Relaxed point defects in PS2IZn4 (I-4)

Each is one defect in a periodic cell, named by the atoms that it adds and removes. Nearby atoms may have rearranged, and its site needn't be the most stable one. Unless it was free, the lattice is the bulk crystal's, which may come from another functional.

Zn in place of one P atom (I6P5S12Zn25, charge -4, atomic moments summing to 0.5 μB), loosely relaxed in r2SCAN:
48
Lattice="2.8032 -8.4096 -5.6419 2.8032 8.4096 -5.6419 8.4096 -2.8032 5.6419" pbc="T T T"
I 8.45 -0.001 -8.394
S 5.545 -2.616 -8.273
S 5.694 2.708 -8.271
Zn 4.451 -3.898 -6.787
Zn 6.874 -1.599 -6.755
Zn 4.333 1.777 -6.698
S 5.713 -5.558 -5.675
P 8.457 -2.78 -5.573
S 5.59 0.038 -5.559
P 8.426 2.752 -5.611
P 2.807 -2.875 -5.538
S 11.112 -0.008 -5.458
Zn 12.706 -1.755 -5.331
Zn 3.905 -7.09 -5.199
Zn 3.456 5.089 -4.763
Zn 7.284 -4.375 -4.412
Zn 3.937 -1.205 -4.415
Zn 9.561 -1.264 -4.267
Zn 7.174 1.298 -4.332
S 2.783 0.012 -2.872
I 11.238 2.633 -2.912
I 5.517 2.869 -2.86
I 5.608 -2.852 -2.76
S 8.286 -0.03 -2.758
S 8.403 -5.609 -2.745
I 11.165 -2.807 -2.596
Zn 4.019 1.141 -1.274
Zn 9.593 1.198 -1.261
Zn 7.156 4.474 -1.26
Zn 7.144 -6.872 -1.183
Zn 3.988 -4.476 -1.068
Zn 9.656 -4.459 -1.08
Zn 7.131 -1.212 -1.102
Zn 1.398 -0.969 -0.41
S 8.292 2.789 -0.096
P 5.571 0.024 0.031
S 2.894 -2.793 0.061
S 8.4 -2.804 0.109
P 11.159 0.182 0.078
Zn 10.258 4.223 0.444
Zn 10.287 -7.5 1.2
Zn 4.45 -1.569 1.247
Zn 6.777 1.59 1.205
Zn 6.759 -4.13 1.27
Zn 10.074 -1.44 1.285
S 5.602 -2.825 2.773
I 8.382 0.128 2.834
Zn 7.932 -2.793 3.9
